Relaxed structures from a DFT study of SiH adsorbed on Ni/Si-terminated NiSi(010) (axes b < a < c)

They can include metastable forms and reference structures, such as a clean host or a free molecule. Learned potentials proposed many of the starting structures, and made any amorphous part.

A slab (HNi40Si41), relaxed in rev-vdW-DF2 with the first 32 atoms held:
82
Lattice="11.2008 0 0 -5.6004 10.3126 0 0 0 22.5" pbc="T T F"
Ni 1.742 0.04 6
Ni 7.342 0.04 6
Si -0.473 0.931 6
Si 5.128 0.931 6
Ni 1.058 2.618 6
Ni 6.659 2.618 6
Si 3.273 3.509 6
Si 8.873 3.509 6
Ni 1.742 5.196 6
Ni 7.343 5.196 6
Si -0.473 6.087 6
Si 5.128 6.087 6
Ni 1.058 7.774 6
Ni 6.659 7.774 6
Si -2.328 8.666 6
Si 3.273 8.666 6
Si 2.328 1.647 7.682
Si 7.928 1.647 7.682
Ni -1.058 2.538 7.682
Ni 4.542 2.538 7.682
Si 0.473 4.225 7.682
Si 6.073 4.225 7.682
Ni -1.742 5.117 7.682
Ni 3.858 5.117 7.682
Si -3.273 6.803 7.682
Si 2.328 6.803 7.682
Ni -1.058 7.695 7.682
Ni 4.542 7.695 7.682
Si 0.473 9.382 7.682
Si 6.073 9.382 7.682
Ni -1.742 10.273 7.682
Ni 3.858 10.273 7.682
Ni 1.75 0.054 9.346
Si -0.456 0.95 9.333
Ni 6.647 2.631 9.344
Si 5.139 6.081 9.346
Si -2.334 8.676 9.346
Si 3.25 8.671 9.334
Ni 7.33 0.054 9.356
Si 5.11 0.938 9.365
Ni 1.062 2.634 9.379
Si 3.261 3.518 9.353
Si 8.872 3.526 9.352
Ni 1.751 5.21 9.366
Ni 7.347 5.206 9.363
Si -0.458 6.088 9.357
Ni 1.067 7.787 9.391
Ni 6.662 7.78 9.353
Si 7.94 1.659 11.011
Ni 4.496 2.541 11.03
Ni -1.075 2.556 11.024
Si 6.059 4.204 11.024
Ni 3.879 5.124 11.046
Si -3.256 6.807 11.046
Ni -1.06 7.699 11.018
Ni 4.532 7.689 10.978
Si 0.432 9.404 11.034
Si 6.046 9.38 10.983
Ni 3.87 10.284 10.978
Si 2.284 1.589 11.101
Si 0.484 4.226 11.057
Ni -1.698 5.128 11.062
Si 2.38 6.821 11.073
Ni -1.769 10.264 11.062
Ni 7.306 0.12 12.537
Ni 1.026 2.631 12.602
Ni 6.657 2.648 12.564
Ni 1.76 5.245 12.597
Ni 7.358 5.208 12.555
Ni 1.113 7.868 12.566
Si 5.173 0.934 12.68
Si -0.504 0.955 12.716
Si 3.167 3.472 12.668
Si 8.793 3.467 12.687
Si 5.25 6.013 12.667
Si -0.348 6.128 12.666
Ni 6.626 7.804 12.654
Si -2.401 8.604 12.676
Si 3.262 8.782 12.738
Ni -3.977 10.275 12.671
Si 5.298 9.158 13.952
H 5.355 9.186 15.456

A slab (HNi40Si41), relaxed in rev-vdW-DF2 with the first 32 atoms held:
82
Lattice="11.2008 0 0 -5.6004 10.3126 0 0 0 22.5" pbc="T T F"
Ni 1.742 0.04 6
Ni 7.342 0.04 6
Si -0.473 0.931 6
Si 5.128 0.931 6
Ni 1.058 2.618 6
Ni 6.659 2.618 6
Si 3.273 3.509 6
Si 8.873 3.509 6
Ni 1.742 5.196 6
Ni 7.343 5.196 6
Si -0.473 6.087 6
Si 5.128 6.087 6
Ni 1.058 7.774 6
Ni 6.659 7.774 6
Si -2.328 8.666 6
Si 3.273 8.666 6
Si 2.328 1.647 7.682
Si 7.928 1.647 7.682
Ni -1.058 2.538 7.682
Ni 4.542 2.538 7.682
Si 0.473 4.225 7.682
Si 6.073 4.225 7.682
Ni -1.742 5.117 7.682
Ni 3.858 5.117 7.682
Si -3.273 6.803 7.682
Si 2.328 6.803 7.682
Ni -1.058 7.695 7.682
Ni 4.542 7.695 7.682
Si 0.473 9.382 7.682
Si 6.073 9.382 7.682
Ni -1.742 10.273 7.682
Ni 3.858 10.273 7.682
Si -0.464 0.94 9.345
Si 5.15 0.949 9.333
Ni 6.67 2.636 9.347
Si 3.277 3.521 9.344
Ni 1.748 5.205 9.347
Si -0.461 6.098 9.341
Si -2.348 8.668 9.349
Ni 1.722 0.049 9.392
Ni 7.35 0.047 9.354
Ni 1.056 2.632 9.358
Si 8.874 3.503 9.358
Ni 7.354 5.2 9.354
Si 5.147 6.104 9.35
Ni 1.062 7.787 9.366
Ni 6.652 7.792 9.373
Si 3.27 8.656 9.355
Si 7.938 1.637 11.047
Si 2.364 1.688 11.023
Ni -1.065 2.525 11.047
Ni 4.547 2.552 11.024
Si 0.459 4.216 11.023
Ni -1.723 5.116 11.002
Ni 3.897 5.124 11.009
Si -3.263 6.784 11.04
Si 2.356 6.8 11.027
Ni -1.082 7.689 11.024
Si 0.439 9.381 11.018
Ni -1.741 10.289 10.975
Ni 3.858 10.26 10.977
Si 6.099 4.2 11.052
Ni 4.515 7.697 11.075
Si 6.012 9.399 11.082
Ni 1.769 0.114 12.517
Ni 1.045 7.79 12.525
Ni 7.313 0.061 12.599
Si 5.203 0.898 12.61
Ni 6.682 2.633 12.621
Ni 1.11 2.691 12.578
Ni 1.744 5.229 12.551
Ni 7.375 5.204 12.593
Ni 6.673 7.805 12.565
Si -2.416 8.675 12.627
Si -0.365 0.967 12.74
Si 3.245 3.524 12.686
Si 8.837 3.473 12.689
Si -0.401 6.046 12.654
Si 5.245 6.04 12.651
Si 3.185 8.54 12.816
Si 9.082 0.178 14.044
H 8.99 0.274 15.54

A slab (HNi40Si41), relaxed in rev-vdW-DF2 with the first 32 atoms held:
82
Lattice="11.2008 0 0 -5.6004 10.3126 0 0 0 22.5" pbc="T T F"
Ni 1.742 0.04 6
Ni 7.342 0.04 6
Si -0.473 0.931 6
Si 5.128 0.931 6
Ni 1.058 2.618 6
Ni 6.659 2.618 6
Si 3.273 3.509 6
Si 8.873 3.509 6
Ni 1.742 5.196 6
Ni 7.343 5.196 6
Si -0.473 6.087 6
Si 5.128 6.087 6
Ni 1.058 7.774 6
Ni 6.659 7.774 6
Si -2.328 8.666 6
Si 3.273 8.666 6
Si 2.328 1.647 7.682
Si 7.928 1.647 7.682
Ni -1.058 2.538 7.682
Ni 4.542 2.538 7.682
Si 0.473 4.225 7.682
Si 6.073 4.225 7.682
Ni -1.742 5.117 7.682
Ni 3.858 5.117 7.682
Si -3.273 6.803 7.682
Si 2.328 6.803 7.682
Ni -1.058 7.695 7.682
Ni 4.542 7.695 7.682
Si 0.473 9.382 7.682
Si 6.073 9.382 7.682
Ni -1.742 10.273 7.682
Ni 3.858 10.273 7.682
Ni 1.742 0.046 9.331
Ni 7.364 0.046 9.339
Si -0.459 0.943 9.341
Si 5.156 0.944 9.332
Si 8.85 3.512 9.345
Si -0.439 6.097 9.329
Si -2.349 8.671 9.318
Ni 1.065 2.641 9.375
Ni 6.653 2.639 9.367
Si 3.285 3.539 9.37
Ni 1.758 5.206 9.369
Ni 7.316 5.205 9.386
Si 5.095 6.084 9.395
Ni 1.076 7.789 9.351
Ni 6.638 7.778 9.355
Si 3.28 8.656 9.36
Si 2.348 1.609 10.998
Si 7.945 1.628 11.029
Ni -1.077 2.536 11.014
Ni 4.524 2.529 11.037
Ni -1.732 5.136 10.962
Si -3.229 6.851 11.003
Ni -1.057 7.718 10.962
Si 0.48 9.393 11.017
Si 6.066 9.37 11.023
Ni -1.708 10.269 10.969
Ni 3.875 10.269 11.006
Si 6.041 4.23 11.082
Si 0.445 4.253 11.05
Ni 3.863 5.115 11.146
Si 2.307 6.786 11.072
Ni 4.518 7.696 11.08
Ni 1.026 2.61 12.493
Ni 7.405 5.276 12.511
Ni 1.76 0.058 12.557
Ni 7.33 0.077 12.587
Ni 6.67 2.63 12.555
Si 8.785 3.499 12.627
Si -0.469 6.096 12.637
Ni 1.014 7.832 12.577
Ni 6.753 7.861 12.582
Si -0.402 0.87 12.659
Si 5.189 0.887 12.665
Si 3.137 3.337 12.695
Ni 1.677 5.238 12.677
Si 5.294 6.159 12.73
Si -2.301 8.676 12.69
Si 3.175 8.67 12.675
Si 3.741 5.035 14.094
H 2.34 5.807 14.142
